Relaxed structures from a DFT study of the reaction MoOCl4* + H* → MoOCl3* + HCl* on Mo(110) precovered with 10.7 H per nm²

They can include metastable forms and reference structures, such as a clean host or a free molecule. Learned potentials proposed many of the starting structures, and made any amorphous part.

A slab (H12Mo64), relaxed in rev-vdW-DF2 with the first 32 atoms held:
76
Lattice="10.9074 0 0 -3.6358 10.2836 0 0 0 25" pbc="T T F"
Mo 0 0 6
Mo 2.727 0 6
Mo 5.454 0 6
Mo 8.181 0 6
Mo -0.909 2.571 6
Mo 1.818 2.571 6
Mo 4.545 2.571 6
Mo 7.272 2.571 6
Mo -1.818 5.142 6
Mo 0.909 5.142 6
Mo 3.636 5.142 6
Mo 6.363 5.142 6
Mo -2.727 7.713 6
Mo 0 7.713 6
Mo 2.727 7.713 6
Mo 5.454 7.713 6
Mo 0.909 1.285 8.226
Mo 3.636 1.285 8.226
Mo 6.363 1.285 8.226
Mo 9.089 1.285 8.226
Mo 0 3.856 8.226
Mo 2.727 3.856 8.226
Mo 5.454 3.856 8.226
Mo 8.181 3.856 8.226
Mo -0.909 6.427 8.226
Mo 1.818 6.427 8.226
Mo 4.545 6.427 8.226
Mo 7.272 6.427 8.226
Mo -1.818 8.998 8.226
Mo 0.909 8.998 8.226
Mo 3.636 8.998 8.226
Mo 6.363 8.998 8.226
Mo -0.901 2.566 10.461
Mo 1.818 2.574 10.469
Mo 4.553 2.568 10.457
Mo 7.279 2.566 10.46
Mo -1.809 5.142 10.471
Mo 0.915 5.138 10.456
Mo 3.641 5.137 10.454
Mo 6.365 5.137 10.461
Mo -2.718 7.706 10.452
Mo 0.006 7.707 10.459
Mo 2.734 7.707 10.457
Mo 5.455 7.71 10.466
Mo -3.621 10.275 10.452
Mo -0.904 10.277 10.461
Mo 1.823 10.277 10.47
Mo 4.555 10.277 10.459
Mo 0.932 1.249 12.641
Mo 9.153 1.238 12.637
Mo 2.758 3.857 12.633
Mo -0.912 6.443 12.635
Mo 1.849 6.397 12.637
Mo 4.562 6.395 12.638
Mo 7.304 6.412 12.624
Mo -1.79 8.977 12.633
Mo 0.923 8.979 12.625
Mo 6.422 8.976 12.627
Mo 3.686 1.257 12.661
Mo 6.416 1.269 12.66
Mo 0.054 3.825 12.665
Mo 5.461 3.834 12.665
Mo 8.211 3.808 12.659
Mo 3.696 8.96 12.67
H 2.232 0.342 13.732
H 7.701 0.343 13.745
H 4.972 0.352 13.729
H 1.334 2.91 13.73
H 9.516 2.905 13.736
H 0.389 5.518 13.724
H 5.856 5.49 13.72
H 8.58 5.497 13.716
H 4.997 8.048 13.732
H 2.22 8.066 13.722
H 4.016 2.949 13.755
H 6.745 2.937 13.762
